Relaxed structures: GaAs0.25Sb0.75/Al0.4375Ga0.5625As0.5Sb0.5 on GaAs0.25Sb0.75(001)

Each layer is strained to the substrate's lattice, and an alloy is one quasirandom cell.

Bulk Al0.4375Ga0.5625As0.5Sb0.5, strained in its (001) plane (7 Al, 8 As, 9 Ga and 8 Sb atoms), relaxed in r2SCAN+rVV10:
32
Lattice="8.4782 0 0 0 8.4782 0 0 0 11.591" pbc="T T T"
Ga 4.15 4.241 0.639
Ga 0.107 4.35 0.718
Ga 4.232 8.466 0.714
Al 0.001 8.371 0.82
As 2.159 4.278 2.113
Sb 6.336 4.253 2.133
As 2.152 8.444 2.111
As 6.321 8.437 2.11
Al 2.133 2.117 3.387
Ga 6.35 1.99 3.519
Al 2.23 6.369 3.506
Al 6.23 6.477 3.617
Sb 0.038 2.072 5.003
Sb 4.208 2.096 5.024
Sb 0.026 6.396 5.008
As 4.194 6.403 5.018
Ga 4.233 4.357 6.421
Al 8.477 4.234 6.513
Ga 4.138 8.38 6.529
Al 0.136 8.471 6.638
Sb 2.157 4.261 8.025
Sb 6.314 4.274 8.028
As 2.169 8.438 8.042
Sb 6.33 8.454 8.025
Ga 2.227 2.014 9.43
Ga 6.226 2.121 9.528
Al 2.133 6.461 9.539
Ga 6.35 6.369 9.618
Sb 0.019 2.101 10.911
As 4.196 2.089 10.926
As 0.03 6.399 10.921
As 4.216 6.383 10.921

A superlattice of the two layers (11 Al, 18 As, 37 Ga and 30 Sb atoms), relaxed in r2SCAN:
96
Lattice="8.4782 0 0 0 8.4782 0 0 0 35.3725" pbc="T T T"
Ga 4.231 4.316 0.657
Ga 8.469 4.25 0.68
Ga 4.119 8.427 0.78
Ga 0.12 8.464 0.814
Sb 2.107 4.244 2.214
Sb 6.358 4.245 2.219
Sb 6.363 8.472 2.225
As 2.115 8.474 2.271
Ga 2.052 2.042 3.709
Ga 2.11 6.44 3.688
Ga 6.439 2.114 3.772
Ga 6.362 6.36 3.759
As 0.017 2.101 5.178
Sb 4.232 2.105 5.213
Sb 0.014 6.368 5.27
Sb 4.221 6.368 5.267
Ga 0.002 0.127 6.693
Ga 0.016 4.103 6.671
Ga 4.239 0.027 6.785
Ga 4.228 4.206 6.77
Sb 2.101 0.055 8.283
Sb 6.379 0.056 8.281
Sb 2.1 4.175 8.283
Sb 6.381 4.179 8.28
Ga 2.104 6.354 9.729
Ga 6.378 6.368 9.746
Ga 2.121 2.115 9.919
Ga 6.358 2.104 9.932
As 0.014 2.1 11.28
As 4.226 2.102 11.286
Sb 0.014 6.368 11.283
Sb 4.229 6.364 11.283
Ga 0.076 0.1 12.747
Ga 0.007 4.13 12.678
Ga 4.236 4.113 12.714
Ga 4.16 0.117 12.774
As 2.097 0.072 14.187
Sb 6.378 0.059 14.246
Sb 2.102 4.192 14.238
Sb 6.383 4.169 14.241
Ga 2.113 6.491 15.573
Ga 2.026 2.01 15.748
Ga 6.365 6.352 15.692
Ga 6.483 2.114 15.88
Sb 4.214 2.086 17.231
Sb 0.038 6.389 17.185
Sb 4.203 6.393 17.175
As 0.054 2.081 17.288
Ga 0.113 4.179 18.646
Ga 4.125 4.246 18.686
Al 0.013 0.063 18.756
Ga 4.24 8.473 18.785
As 2.12 4.25 20.123
Sb 6.357 4.239 20.114
As 2.125 8.468 20.122
As 6.361 8.469 20.115
Al 2.132 2.116 21.422
Ga 6.349 2.005 21.541
Al 2.184 6.368 21.492
Al 6.277 6.478 21.59
Sb 0.034 2.077 23.028
Sb 4.21 2.101 23.04
Sb 0.025 6.396 23.039
As 4.2 6.404 22.96
Ga 4.235 4.377 24.407
Al 8.476 4.234 24.535
Ga 4.141 8.367 24.512
Al 0.133 8.476 24.655
Sb 2.166 4.268 26.026
Sb 6.307 4.278 26.032
As 2.175 8.435 26.041
Sb 6.323 8.45 26.029
Ga 2.231 2.016 27.428
Ga 6.221 2.121 27.53
Al 2.134 6.462 27.543
Ga 6.347 6.369 27.624
Sb 0.018 2.101 28.914
As 4.194 2.091 28.931
As 0.029 6.399 28.922
As 4.213 6.384 28.926
Ga 4.147 4.244 30.234
Ga 0.102 4.356 30.316
Ga 4.228 8.467 30.307
Al 8.477 8.366 30.414
As 2.158 4.283 31.709
Sb 6.33 4.26 31.734
As 2.15 8.439 31.705
As 6.315 8.432 31.703
Al 2.124 2.117 32.967
Ga 6.353 1.987 33.105
Al 2.243 6.37 33.11
Al 6.207 6.482 33.224
Sb 0.037 2.077 34.587
Sb 4.199 2.094 34.592
Sb 0.023 6.401 34.574
As 4.187 6.407 34.664
